Relaxed structures from a DFT study of a (001) superlattice of anatase TiO2 and ZrO2; 1 and 1 cation planes in turn, stress-free

They can include metastable forms, forms that only their symmetry keeps from distorting, and reference structures, such as a clean host or a free molecule. Many lattices were held, and may come from another functional. Learned potentials proposed many of the starting structures, and made any amorphous part.

A crystal, started in the anatase structure (TiZrO4), relaxed in PBEsol with the lattice free:
{"group": "C2", "cell": {"a": 5.522, "b": 5.534, "c": 5.712, "beta": 118.17}, "sites": [["O", "4c", 0.193, 0.9993, 0.8886], ["O", "4c", 0.2194, 0.753, 0.4294], ["Ti", "2b", 0, 0.0308, 0.5], ["Zr", "2a", 0, 0.7465, 0]]}

A crystal, started in the anatase structure (TiZrO4), relaxed in r2SCAN+rVV10 with the lattice free:
{"group": "C2", "cell": {"a": 5.528, "b": 5.539, "c": 5.71, "beta": 118.1}, "sites": [["O", "4c", 0.1926, 0.9997, 0.8887], ["O", "4c", 0.2197, 0.7531, 0.4306], ["Ti", "2b", 0, 0.0301, 0.5], ["Zr", "2a", 0, 0.7463, 0]]}

A crystal, started in the anatase structure (TiZrO4), relaxed in LDA with the lattice free:
{"group": "C2", "cell": {"a": 5.473, "b": 5.479, "c": 5.672, "beta": 117.99}, "sites": [["O", "4c", 0.1932, 0.9995, 0.8878], ["O", "4c", 0.2187, 0.7545, 0.4297], ["Ti", "2b", 0, 0.0268, 0.5], ["Zr", "2a", 0, 0.7472, 0]]}
